Relaxed structures from a DFT study of these cases:
- a Si dangling bond (backed by two Ge and one Si) with added NH2 near the interface of HfO2/SiO2 on Si0.75Ge0.25(001) strained to Si
- a Si dangling bond (backed by two Ge and one Si) near the interface of HfO2/SiO2 on Si0.75Ge0.25(001) strained to Si

They can include metastable forms and reference structures, such as a clean host or a free molecule. Learned potentials proposed many of the starting structures, and made any amorphous part.

A periodic cell (Ge22H5Hf33NO130Si100), relaxed in r2SCAN:
291
Lattice="10.8885 0 0 0 10.8885 0 1.0626 -0.3853 38.1647" pbc="T T T"
O 2.822 2.789 0.081
O 8.323 8.135 0.131
Si 4.039 3.875 0.209
Si 9.471 9.291 0.193
Si 1.579 1.764 0.311
Si 1.977 7.082 0.285
Si 4.049 9.408 0.255
Si 7.199 6.992 0.384
Si 7.484 1.809 0.479
Si 9.103 3.611 0.461
Ge 2.81 0.072 1.529
Si 0.231 8.162 1.502
Si 8.505 0.07 1.632
Si 5.66 2.786 1.601
Si 3.059 5.527 1.619
Ge 5.575 8.201 1.601
Ge 10.933 2.785 1.733
Ge 8.268 5.403 1.757
Si 4.277 1.388 2.929
Ge 1.541 4.233 2.977
Si 9.793 6.809 2.96
Si 1.507 9.544 2.967
Ge 7.003 9.63 2.955
Si 6.886 4.096 3.143
Si 4.323 6.829 3.09
Si 9.749 1.326 3.161
Ge 2.913 2.755 4.343
Ge 8.385 8.18 4.34
Si 5.597 0.055 4.364
Si 8.329 2.73 4.429
Si 0.189 5.524 4.426
Si 2.9 8.218 4.36
Si 0.244 -0.015 4.458
Si 5.627 5.495 4.508
Si 6.959 1.38 5.749
Si 1.554 6.871 5.747
Si 1.575 1.389 5.797
Si 4.237 4.124 5.776
Si 9.721 4.114 5.774
Si 7.026 6.848 5.816
Si 9.725 9.544 5.763
Si 4.271 9.564 5.762
Ge 8.34 0.019 7.134
Ge 5.594 2.735 7.136
Si 2.951 0.06 7.159
Si 11.082 2.75 7.155
Ge 2.888 5.498 7.158
Si 8.394 5.491 7.165
Si 5.642 8.211 7.161
Ge 11.054 8.169 7.159
Si 9.721 1.386 8.522
Si 1.527 4.121 8.546
Ge 6.984 4.136 8.534
Si 4.301 6.835 8.541
Ge 1.555 9.584 8.536
Si 4.278 1.387 8.581
Si 9.71 6.818 8.592
Si 6.993 9.55 8.559
Si 5.675 0.043 9.93
Si 11.021 0.017 9.907
Ge 8.342 2.715 9.946
Si 2.932 2.808 9.898
Si 5.617 5.483 9.941
Si 11.078 5.464 9.946
Si 8.345 8.197 9.941
Ge 2.946 8.19 9.952
Si 1.537 1.41 11.132
Si 9.686 4.127 11.284
Si 1.546 6.819 11.325
Si 6.971 6.841 11.288
Si 4.358 9.575 11.287
Si 6.986 1.356 11.395
Si 4.294 4.127 11.356
Si 9.681 9.557 11.351
Ge 2.942 0.118 12.508
Ge 11.041 2.672 12.547
Si 2.96 5.545 12.704
Ge 8.317 5.485 12.697
Si 11.08 8.191 12.681
Si 8.32 -0.013 12.798
Si 5.645 2.743 12.762
Ge 5.667 8.201 12.751
Ge 1.549 4.082 13.89
Si 1.631 9.605 13.876
Si 4.271 1.34 14.077
Si 9.754 1.327 14.068
Si 9.729 6.857 14.081
Si 6.969 4.109 14.166
Si 4.222 6.918 14.19
Ge 7.021 9.532 14.354
Si 2.626 2.51 15.237
Si 10.903 5.22 15.238
Si 0.53 0.182 15.304
Si 8.695 2.973 15.328
Si 3.242 8.776 15.356
Si 5.038 10.426 15.403
Si 5.824 5.762 15.456
Si 8.24 7.839 15.633
O 1.553 1.382 15.743
O 9.8 4.109 15.801
O 7.047 6.758 15.886
H 0.782 5.83 16.344
O 3.056 3.305 16.584
O 8.164 2.193 16.664
O 11.172 10.249 16.709
H 5.274 -0.028 16.81
O 2.455 8.652 16.823
O 5.107 5.411 16.878
O 8.887 8.071 17.129
Si 1.259 9.366 17.684
O 6.464 3.545 18.049
Si 2.585 3.378 18.131
Si 7.85 2.712 18.167
O 1.06 3.972 18.236
O 10.026 5.905 18.168
Si 5.307 4.651 18.284
Si 9.775 7.494 18.37
O 11.205 8.251 18.382
O 9.218 3.463 18.654
O 2.678 1.899 18.752
O 3.819 4.219 18.799
Si 10.495 4.484 18.817
O 1.95 10.266 18.837
O 7.444 1.494 19.125
O 5.946 5.571 19.455
Si 2.059 0.753 19.692
O 8.992 7.733 19.798
O 0.558 1.273 20.056
O 6.661 10.064 20.143
Si 7.525 0.54 20.416
O 10.722 4.724 20.387
O 9.121 0.25 20.6
O 2.922 0.559 21.039
Si 6.387 5.179 20.969
Si 10.383 1.024 21.222
O 7.83 4.517 21.234
Si 9.19 7.982 21.394
Hf 5.997 8.791 21.476
O 5.282 4.146 21.595
O 6.385 6.65 21.674
O 10.366 8.94 21.746
O 7.068 1.205 21.807
O 3.249 5.742 21.826
Hf 9.713 4.453 21.999
O 4.148 8.214 22.047
O 10.025 2.407 22.066
O 9.314 6.569 22.242
O 7.853 8.566 22.223
O 2.852 3.125 22.329
O 1.548 7.682 22.31
Si 3.887 4.35 22.355
O 11.036 0.267 22.5
Si 3.011 7.169 22.534
O 5.389 10.265 22.738
Hf 3.145 1.018 22.953
O 11.291 4.801 23.311
Hf 0.689 9.216 23.288
O 2.579 9.938 23.45
Hf 7.578 6.624 23.503
Hf 6.576 0.837 23.698
O 4.901 1.944 23.746
O 1.586 1.798 23.895
O 3.838 4.586 24.012
O 6.469 4.993 23.98
Hf 10.431 1.523 24.125
O 8.858 4.849 24.113
O 8.405 1.967 24.169
O 3.343 7.19 24.209
O 5.878 7.6 24.209
Hf 1.844 3.812 24.338
Hf 4.435 9.178 24.288
O 11.46 7.805 24.82
Hf 10.427 6.011 24.906
O 10.628 10.583 24.894
O 8.732 7.436 24.954
Hf 5.039 5.904 25.15
O 6.216 10.133 25.053
O 3.711 0.321 25.21
Hf 7.501 3.59 25.18
O 10.996 3.059 25.422
O 1.378 5.461 25.636
O 6.579 1.653 25.709
Hf 4.54 2.18 25.885
O 2.715 2.992 26.061
O 5.585 3.991 26.089
Hf 2.154 7.299 26.173
O 3.711 8.756 26.189
O 6.706 6.242 26.484
O 3.759 6.007 26.672
O 8.595 9.754 26.689
O 9.783 5.968 26.779
Hf 6.807 -0.264 26.922
Hf 8.295 7.568 26.948
O 1.448 0.759 26.998
O 1.271 9.098 27.023
Hf 10.514 10.405 26.951
O 7.996 3.732 27.072
Hf 3.01 10.456 27.058
O 9.921 1.438 27.195
Hf 0.934 2.696 27.323
O 4.688 0.862 27.508
O 6.488 8.783 27.701
Hf 6.514 4.888 28.058
O 1.947 6.888 28.237
O 9.966 7.919 28.183
O 7.263 1.116 28.351
O 10.386 3.89 28.378
O 2.242 3.769 28.48
Hf 8.875 2.469 28.556
O 4.91 3.638 28.609
Hf 3.376 5.452 28.658
O 8.012 6.159 28.723
Hf 9.942 5.825 28.922
O 5.23 6.352 29.009
O 2.746 9.713 29.016
O 10.616 10.312 29.029
Hf 0.822 8.488 29.137
Hf 5.605 1.869 29.369
O 0.926 1.838 29.503
Hf 5.782 8.295 29.538
O 7.31 3.456 29.579
O 5.418 10.445 29.798
O 3.737 1.483 30.056
O 11.051 6.907 30.273
O 9.275 1.841 30.441
Hf 2.354 2.941 30.362
O 2.91 5.082 30.544
O 7.408 8.245 30.512
Hf 10.899 0.459 30.747
Hf 3.619 10.332 30.651
O 9.534 4.611 30.946
O 4.379 8.417 30.997
O 0.89 9.323 31.047
O 5.856 2.49 31.393
Hf 7.947 3.221 31.59
O 1.947 0.828 31.767
O 1.058 3.656 31.808
Si 7.693 8.385 32.095
O 3.494 3.346 32.237
Si 10.563 4.426 32.181
O 7.069 4.9 32.277
Hf 11.129 7.815 32.288
O 9.871 0.045 32.421
O 2.36 7.178 32.392
O 9.133 7.779 32.382
O 7.454 9.915 32.537
Hf 2.488 5.146 32.615
Si 4.835 2.576 32.664
O 7.791 1.669 32.8
O 11.23 5.769 32.784
O 6.434 7.565 32.835
O 3.244 9.8 32.797
O 4.281 1.085 33.029
Si 8.418 0.222 33.096
Si 2.778 0.425 33.127
O 4.671 5.904 33.077
Hf 4.022 7.912 33.076
Si 6.316 5.926 33.23
O 9.789 3.498 33.279
O 5.448 3.304 33.992
O 11.174 8.7 34.073
O 2.015 0.617 34.5
O 2.394 5.177 34.59
O 8.334 0.078 34.725
O 7.03 5.944 34.694
O 3.351 7.605 34.948
O 11.605 2.779 35.009
Si 10.053 3.478 35.045
O 9.513 5.031 35.141
O 9.171 7.558 35.406
Si 1.995 1.879 35.521
O 3.522 2.472 35.463
O 8.821 2.534 35.52
Si 5.138 2.772 35.513
Si 8.406 6.13 35.544
Si 10.704 8.151 35.504
Si 2.377 6.451 35.578
Si 7.847 1.25 35.722
O 6.232 1.562 35.657
O 11.734 6.945 35.872
O 5.437 3.778 36.769
O 10.807 9.217 36.763
O 1.832 1.294 37.031
H 11.724 3.908 37.005
N 10.709 3.938 37.05
H 10.513 4.935 37.083
O 2.768 5.88 37.064
O 7.921 5.948 37.094
O 8.106 0.729 37.228
H 5.758 9.602 37.214
O 4 7.92 37.945

A periodic cell (Ge22H5Hf33NO130Si100), relaxed in r2SCAN:
291
Lattice="10.8885 0 0 0 10.8885 0 1.0626 -0.3853 38.1647" pbc="T T T"
O 2.812 2.801 0.083
O 8.324 8.136 0.128
Si 4.045 3.873 0.221
Si 9.477 9.287 0.201
Si 1.572 1.77 0.33
Si 2.006 7.083 0.295
Si 4.07 9.416 0.28
Si 7.583 1.898 0.446
Si 7.216 6.982 0.408
Si 9.269 3.726 0.548
Ge 2.824 0.082 1.541
Si 0.244 8.155 1.504
Si 8.52 0.098 1.612
Si 5.705 2.794 1.584
Si 3.076 5.524 1.638
Ge 5.592 8.199 1.618
Ge 0.08 2.745 1.838
Ge 8.272 5.426 1.817
Si 4.312 1.399 2.924
Ge 7.028 9.644 2.95
Ge 1.577 4.228 3.016
Si 9.81 6.823 2.986
Si 1.521 9.54 2.972
Si 4.341 6.826 3.108
Si 9.755 1.286 3.204
Si 6.891 4.096 3.165
Si 5.618 0.058 4.366
Si 8.341 2.725 4.444
Ge 2.958 2.756 4.363
Si 0.207 5.526 4.443
Si 2.915 8.217 4.37
Ge 8.408 8.202 4.355
Si 0.263 -0.039 4.487
Si 5.64 5.493 4.531
Si 1.599 1.387 5.802
Si 6.973 1.379 5.764
Si 4.26 4.126 5.807
Si 9.737 4.113 5.784
Si 1.571 6.872 5.763
Si 7.046 6.856 5.822
Si 9.744 9.539 5.797
Si 4.29 9.567 5.766
Ge 8.356 0.023 7.151
Si 2.97 0.059 7.167
Si 0.214 2.749 7.161
Ge 5.615 2.733 7.157
Ge 2.902 5.5 7.175
Si 8.411 5.493 7.172
Si 5.659 8.213 7.168
Ge 11.072 8.161 7.182
Si 9.74 1.39 8.533
Ge 7.004 4.139 8.546
Ge 1.574 9.585 8.547
Si 4.293 1.386 8.594
Si 1.541 4.12 8.558
Si 4.319 6.838 8.551
Si 9.725 6.812 8.608
Si 7.009 9.55 8.57
Si 5.691 0.043 9.941
Si 11.039 0.018 9.916
Si 2.947 2.808 9.908
Ge 8.362 2.719 9.956
Si 5.634 5.484 9.95
Si 11.093 5.46 9.959
Ge 2.964 8.192 9.962
Si 8.361 8.197 9.95
Si 1.553 1.411 11.141
Si 9.702 4.127 11.297
Si 1.562 6.82 11.333
Si 6.986 6.843 11.297
Si 4.373 9.576 11.297
Si 7.003 1.358 11.402
Si 4.31 4.127 11.363
Si 9.696 9.558 11.358
Ge 2.957 0.12 12.517
Ge 11.056 2.671 12.556
Si 2.975 5.545 12.71
Ge 8.332 5.487 12.704
Si 11.095 8.192 12.688
Si 8.336 -0.012 12.805
Si 5.66 2.743 12.769
Ge 5.681 8.203 12.757
Ge 1.563 4.083 13.896
Si 1.645 9.606 13.883
Si 4.287 1.341 14.085
Si 9.767 1.329 14.075
Si 9.743 6.859 14.088
Si 6.983 4.112 14.17
Si 4.235 6.92 14.193
Ge 7.033 9.535 14.358
Si 2.639 2.51 15.24
Si 10.917 5.221 15.244
Si 0.543 0.183 15.309
Si 8.71 2.977 15.33
Si 3.256 8.777 15.361
Si 5.051 10.427 15.411
Si 5.836 5.766 15.456
Si 8.25 7.841 15.634
O 1.567 1.382 15.753
O 9.816 4.109 15.811
O 7.059 6.759 15.897
H 0.797 5.831 16.35
O 3.068 3.309 16.587
O 8.171 2.199 16.666
O 11.183 10.249 16.713
H 5.288 -0.03 16.819
O 2.467 8.649 16.829
O 5.111 5.413 16.875
O 8.896 8.08 17.131
Si 1.269 9.364 17.685
Si 2.592 3.382 18.13
O 6.47 3.552 18.054
Si 7.855 2.718 18.166
O 1.065 3.974 18.238
O 10.029 5.909 18.166
Si 5.31 4.656 18.28
Si 9.783 7.498 18.368
O 11.215 8.251 18.388
O 9.223 3.466 18.66
O 2.684 1.903 18.751
O 3.823 4.224 18.802
Si 10.5 4.488 18.812
O 1.959 10.265 18.84
O 7.447 1.499 19.123
O 5.946 5.581 19.45
Si 2.063 0.756 19.686
O 8.999 7.736 19.797
O 0.56 1.275 20.049
O 6.662 10.069 20.139
Si 7.527 0.544 20.411
O 10.727 4.732 20.384
O 9.122 0.253 20.599
O 2.924 0.564 21.035
Si 6.384 5.186 20.962
Si 10.385 1.028 21.214
O 7.827 4.527 21.233
Si 9.191 7.987 21.39
Hf 5.995 8.795 21.468
O 5.28 4.152 21.588
O 6.38 6.656 21.669
O 7.068 1.209 21.802
O 3.246 5.75 21.819
O 10.361 8.95 21.75
Hf 9.712 4.458 21.987
O 4.144 8.223 22.041
O 10.025 2.412 22.059
O 9.318 6.575 22.241
O 7.85 8.568 22.216
O 2.848 3.132 22.32
Si 3.884 4.357 22.345
O 1.545 7.69 22.308
O 11.042 0.275 22.494
Si 3.008 7.177 22.526
O 5.387 10.271 22.733
Hf 3.145 1.025 22.945
O 11.288 4.806 23.302
Hf 0.69 9.227 23.284
O 2.582 9.947 23.448
Hf 7.575 6.629 23.491
Hf 6.574 0.842 23.691
O 4.899 1.95 23.741
O 1.587 1.805 23.891
O 3.835 4.591 24.003
O 6.464 4.998 23.972
Hf 10.431 1.531 24.115
O 8.855 4.856 24.107
O 8.404 1.972 24.162
O 3.341 7.197 24.202
O 5.874 7.606 24.199
Hf 1.842 3.819 24.328
Hf 4.434 9.184 24.282
O 11.459 7.82 24.817
Hf 10.426 6.025 24.886
O 8.727 7.446 24.941
O 10.631 10.592 24.89
O 6.216 10.137 25.046
Hf 5.033 5.912 25.138
O 3.712 0.327 25.215
Hf 7.499 3.597 25.166
O 10.995 3.063 25.413
O 1.375 5.47 25.622
O 6.576 1.66 25.703
Hf 4.537 2.187 25.878
O 2.713 3.001 26.054
O 5.584 4.001 26.083
Hf 2.152 7.305 26.166
O 3.711 8.761 26.186
O 6.697 6.258 26.471
O 3.755 6.011 26.664
O 8.598 9.76 26.676
O 9.784 5.983 26.759
Hf 6.813 -0.257 26.911
Hf 8.293 7.575 26.934
Hf 10.517 10.408 26.945
O 1.45 0.763 27
O 1.275 9.107 27.024
O 7.993 3.744 27.058
Hf 3.014 10.461 27.059
O 9.92 1.441 27.188
Hf 0.934 2.703 27.309
O 4.688 0.875 27.509
O 6.492 8.799 27.705
Hf 6.504 4.9 28.039
O 1.94 6.891 28.228
O 9.968 7.934 28.172
O 7.264 1.12 28.345
O 10.387 3.9 28.349
Hf 8.873 2.484 28.532
O 2.235 3.778 28.474
O 4.898 3.649 28.599
Hf 3.372 5.458 28.649
O 8.014 6.163 28.695
Hf 9.947 5.841 28.9
O 5.222 6.367 28.998
O 2.759 9.71 29.022
O 10.614 10.322 29.029
Hf 0.825 8.499 29.132
Hf 5.595 1.87 29.353
O 0.922 1.847 29.501
Hf 5.771 8.305 29.536
O 7.29 3.454 29.555
O 5.413 10.459 29.808
O 3.728 1.486 30.051
Hf 2.355 2.948 30.349
O 11.059 6.921 30.266
O 9.274 1.87 30.428
O 2.914 5.091 30.539
O 7.385 8.188 30.52
Hf 10.893 0.474 30.743
Hf 3.614 10.342 30.666
O 9.52 4.666 30.856
O 4.395 8.437 31.023
O 0.899 9.343 31.043
O 5.835 2.504 31.387
Hf 7.919 3.224 31.549
O 1.937 0.837 31.766
O 1.037 3.676 31.778
Si 10.556 4.49 32.073
Si 7.699 8.38 32.092
O 3.476 3.35 32.236
O 7.072 4.91 32.238
Hf 11.149 7.845 32.291
O 9.863 0.074 32.427
O 2.376 7.185 32.404
O 9.157 7.815 32.369
O 7.446 9.924 32.474
Hf 2.489 5.157 32.611
Si 4.818 2.582 32.665
O 7.777 1.677 32.771
O 11.214 5.786 32.767
O 3.221 9.808 32.825
O 6.478 7.566 32.895
O 4.263 1.09 33.029
Si 8.39 0.224 33.073
Si 2.753 0.44 33.141
O 9.717 3.557 33.147
O 4.706 5.914 33.09
Hf 4.045 7.922 33.089
Si 6.354 5.916 33.242
O 5.426 3.302 33.997
O 11.194 8.694 34.086
O 1.962 0.687 34.489
O 2.42 5.183 34.578
O 8.252 0.055 34.699
O 7.144 5.84 34.67
Si 9.973 3.404 34.811
O 11.494 2.797 35.04
O 3.398 7.606 34.955
O 9.618 4.905 35.311
O 8.773 2.509 35.384
O 9.244 7.457 35.395
O 3.465 2.522 35.464
Si 5.093 2.781 35.523
Si 10.745 8.124 35.518
Si 1.933 1.924 35.551
Si 8.475 6.043 35.59
Si 2.433 6.444 35.587
Si 7.798 1.239 35.701
O 6.182 1.555 35.664
O 11.801 6.948 35.887
O 5.421 3.782 36.771
O 10.811 9.2 36.762
O 1.816 1.303 37.046
H 10.92 4.954 37.008
O 2.855 5.878 37.059
O 7.931 5.927 37.118
O 8.152 0.805 37.205
H 5.786 9.606 37.24
H 1.346 4.094 37.495
N 11.227 4.109 37.463
O 4.019 7.932 37.964

A periodic cell (Ge22H5Hf33NO130Si100), relaxed in HSE06:
291
Lattice="10.8885 0 0 0 10.8885 0 1.0626 -0.3853 38.1647" pbc="T T T"
O 2.833 2.781 0.116
Si 4.047 3.865 0.228
O 8.334 8.132 0.164
Si 9.481 9.285 0.209
Si 1.598 1.748 0.335
Si 1.99 7.088 0.294
Si 4.058 9.41 0.275
Si 7.201 6.998 0.402
Si 7.486 1.8 0.5
Si 9.101 3.599 0.482
Si 0.243 8.159 1.516
Ge 2.823 0.066 1.558
Si 8.515 0.064 1.646
Si 5.667 2.782 1.622
Si 3.068 5.526 1.625
Ge 5.579 8.202 1.624
Ge 0.05 2.777 1.743
Ge 8.272 5.4 1.769
Si 4.289 1.385 2.949
Ge 1.547 4.233 2.981
Si 9.804 6.804 2.967
Si 1.513 9.538 2.985
Ge 7.012 9.63 2.97
Si 4.328 6.822 3.104
Si 9.756 1.319 3.173
Si 6.892 4.092 3.157
Ge 2.919 2.754 4.349
Ge 8.394 8.175 4.347
Si 5.606 0.053 4.378
Si 8.337 2.727 4.436
Si 0.195 5.519 4.433
Si 2.908 8.213 4.37
Si 0.252 -0.019 4.469
Si 5.635 5.491 4.519
Si 1.582 1.387 5.804
Si 6.967 1.379 5.756
Si 4.242 4.122 5.782
Si 9.728 4.111 5.779
Si 7.034 6.846 5.823
Si 1.559 6.867 5.75
Si 9.732 9.541 5.768
Si 4.279 9.561 5.769
Ge 8.347 0.017 7.137
Ge 5.6 2.733 7.139
Si 2.96 0.059 7.161
Si 0.201 2.748 7.158
Ge 2.894 5.497 7.161
Si 8.403 5.488 7.167
Si 5.65 8.208 7.164
Ge 11.061 8.165 7.162
Si 9.73 1.385 8.522
Si 1.532 4.118 8.546
Ge 6.99 4.134 8.535
Si 4.309 6.833 8.541
Ge 1.562 9.583 8.536
Si 4.284 1.385 8.584
Si 9.716 6.814 8.593
Si 7 9.548 8.56
Si 5.682 0.041 9.928
Si 11.027 0.015 9.904
Ge 8.349 2.712 9.944
Si 2.938 2.807 9.895
Si 5.622 5.482 9.937
Si 11.086 5.461 9.944
Si 8.352 8.196 9.937
Ge 2.955 8.189 9.95
Si 1.543 1.408 11.122
Si 4.3 4.126 11.349
Si 9.694 4.127 11.278
Si 1.553 6.818 11.32
Si 6.975 6.841 11.278
Si 4.368 9.574 11.283
Si 9.687 9.555 11.344
Si 6.991 1.353 11.392
Ge 2.949 0.12 12.498
Ge 11.047 2.668 12.538
Si 2.972 5.548 12.695
Ge 8.322 5.487 12.684
Ge 5.676 8.2 12.743
Si 11.085 8.19 12.671
Si 8.328 -0.016 12.789
Si 5.649 2.742 12.752
Ge 1.558 4.084 13.873
Si 1.638 9.602 13.861
Si 4.278 1.341 14.067
Si 9.758 1.324 14.057
Si 6.974 4.111 14.148
Si 9.733 6.859 14.067
Si 4.232 6.918 14.182
Ge 7.03 9.529 14.343
Si 2.631 2.51 15.223
Si 10.903 5.217 15.216
Si 0.539 0.181 15.284
Si 8.696 2.973 15.309
Si 3.251 8.779 15.337
Si 5.836 5.762 15.446
Si 5.046 10.425 15.383
Si 8.248 7.838 15.625
O 1.557 1.383 15.713
O 9.798 4.109 15.767
O 7.057 6.757 15.871
H 0.771 5.82 16.331
O 8.162 2.203 16.647
O 3.049 3.3 16.574
O 11.19 10.254 16.691
H 5.279 -0.035 16.791
O 2.472 8.663 16.806
O 5.129 5.402 16.868
O 8.897 8.068 17.119
Si 1.275 9.374 17.666
Si 2.585 3.383 18.119
O 6.468 3.536 18.052
Si 7.859 2.715 18.152
O 1.066 3.986 18.232
O 10.046 5.918 18.168
Si 5.316 4.645 18.275
Si 9.792 7.504 18.36
O 11.219 8.261 18.36
O 9.222 3.479 18.626
O 2.666 1.91 18.747
O 3.824 4.218 18.777
Si 10.5 4.492 18.808
O 1.962 10.273 18.82
O 7.473 1.495 19.113
O 5.947 5.561 19.45
Si 2.058 0.756 19.681
O 9.021 7.75 19.79
O 11.443 1.255 20.05
O 6.662 10.073 20.131
Si 7.529 0.544 20.407
O 10.71 4.712 20.38
O 9.12 0.25 20.61
O 2.921 0.573 21.026
Si 6.379 5.181 20.968
Si 10.384 1.021 21.221
O 7.818 4.523 21.247
Si 9.195 7.98 21.389
Hf 5.996 8.792 21.456
O 5.271 4.159 21.598
O 6.375 6.653 21.666
O 7.062 1.208 21.793
O 3.244 5.756 21.836
O 10.357 8.935 21.779
Hf 9.707 4.454 21.996
O 4.155 8.222 22.048
O 10.029 2.404 22.062
O 9.309 6.565 22.229
O 7.848 8.553 22.202
O 2.85 3.143 22.337
O 1.559 7.703 22.313
Si 3.883 4.366 22.362
O 11.038 0.27 22.5
Si 3.016 7.185 22.539
O 5.416 10.251 22.738
Hf 3.133 1.03 22.94
O 11.274 4.798 23.316
Hf 0.698 9.228 23.296
O 2.593 9.953 23.444
Hf 7.573 6.627 23.493
Hf 6.578 0.843 23.686
O 4.889 1.929 23.736
O 1.581 1.814 23.884
O 3.837 4.597 24.015
O 6.469 5.001 23.991
Hf 10.434 1.536 24.118
O 8.852 4.858 24.109
O 8.404 1.978 24.166
O 3.347 7.205 24.21
O 5.879 7.599 24.217
Hf 1.841 3.823 24.345
Hf 4.443 9.186 24.289
O 11.461 7.816 24.823
Hf 10.422 6.021 24.899
O 8.728 7.43 24.948
O 10.636 10.604 24.897
O 6.217 10.15 25.055
O 3.708 0.324 25.223
Hf 7.497 3.599 25.187
Hf 5.042 5.907 25.161
O 11.003 3.057 25.427
O 1.374 5.475 25.625
O 6.573 1.668 25.689
Hf 4.536 2.178 25.871
O 2.713 2.996 26.056
O 5.582 3.996 26.095
Hf 2.155 7.307 26.177
O 3.707 8.766 26.187
O 6.705 6.248 26.495
O 3.754 6.018 26.677
O 8.604 9.76 26.687
O 9.782 5.978 26.775
Hf 6.817 -0.255 26.92
Hf 8.299 7.572 26.946
O 1.454 0.764 27.013
O 1.276 9.107 27.031
Hf 10.524 10.42 26.954
O 7.987 3.737 27.081
Hf 3.014 10.461 27.068
O 9.931 1.448 27.212
Hf 0.936 2.699 27.331
O 4.692 0.88 27.505
O 6.505 8.799 27.709
Hf 6.518 4.9 28.069
O 1.944 6.889 28.236
O 9.973 7.916 28.18
O 7.259 1.132 28.344
O 10.384 3.899 28.384
O 2.246 3.769 28.486
Hf 8.875 2.478 28.563
O 4.918 3.661 28.632
Hf 3.379 5.455 28.663
O 8.021 6.168 28.725
Hf 9.951 5.84 28.911
O 5.227 6.371 29.011
O 2.752 9.713 29.027
O 10.623 10.312 29.028
Hf 0.825 8.494 29.139
Hf 5.605 1.878 29.371
O 0.925 1.848 29.523
Hf 5.79 8.311 29.545
O 7.313 3.46 29.59
O 5.415 10.454 29.79
O 3.741 1.492 30.06
O 11.047 6.913 30.273
O 9.264 1.829 30.438
Hf 2.355 2.95 30.373
O 2.899 5.082 30.544
O 7.409 8.269 30.527
Hf 10.896 0.459 30.749
Hf 3.625 10.344 30.658
O 9.547 4.579 30.999
O 4.398 8.438 31.011
O 0.88 9.323 31.048
O 5.868 2.477 31.405
Hf 7.951 3.223 31.598
O 1.953 0.821 31.771
O 1.081 3.655 31.84
Si 7.706 8.399 32.106
O 3.519 3.362 32.229
Si 10.584 4.412 32.227
O 7.072 4.896 32.297
Hf 11.136 7.813 32.295
O 9.882 0.055 32.429
O 2.378 7.185 32.399
O 9.143 7.791 32.381
Hf 2.505 5.155 32.623
O 7.471 9.925 32.559
Si 4.842 2.576 32.67
O 7.819 1.68 32.817
O 11.25 5.772 32.788
O 6.454 7.572 32.844
O 3.255 9.808 32.8
O 4.276 1.092 33.029
Si 8.436 0.232 33.111
Si 2.779 0.427 33.133
O 4.692 5.922 33.088
Hf 4.037 7.921 33.085
Si 6.334 5.936 33.242
O 9.844 3.498 33.349
O 5.446 3.291 34.006
O 11.173 8.692 34.084
O 2.021 0.616 34.505
O 2.416 5.194 34.596
O 8.355 0.085 34.739
O 7.047 5.956 34.704
O 3.37 7.618 34.956
O 11.634 2.771 35.075
Si 10.081 3.477 35.105
O 9.511 5.023 35.195
O 9.189 7.55 35.428
O 3.543 2.444 35.49
Si 5.152 2.755 35.528
Si 10.718 8.147 35.518
Si 2.017 1.855 35.551
O 8.852 2.521 35.563
Si 8.412 6.133 35.569
Si 2.399 6.464 35.584
Si 7.869 1.247 35.744
O 6.257 1.559 35.664
O 11.759 6.954 35.88
O 5.447 3.754 36.789
O 10.817 9.206 36.782
H 11.723 3.89 37.034
O 1.872 1.247 37.051
N 10.711 3.927 37.074
H 10.517 4.922 37.108
O 2.786 5.896 37.071
O 7.905 5.974 37.112
H 5.77 9.607 37.238
O 8.106 0.723 37.25
O 4.007 7.93 37.967
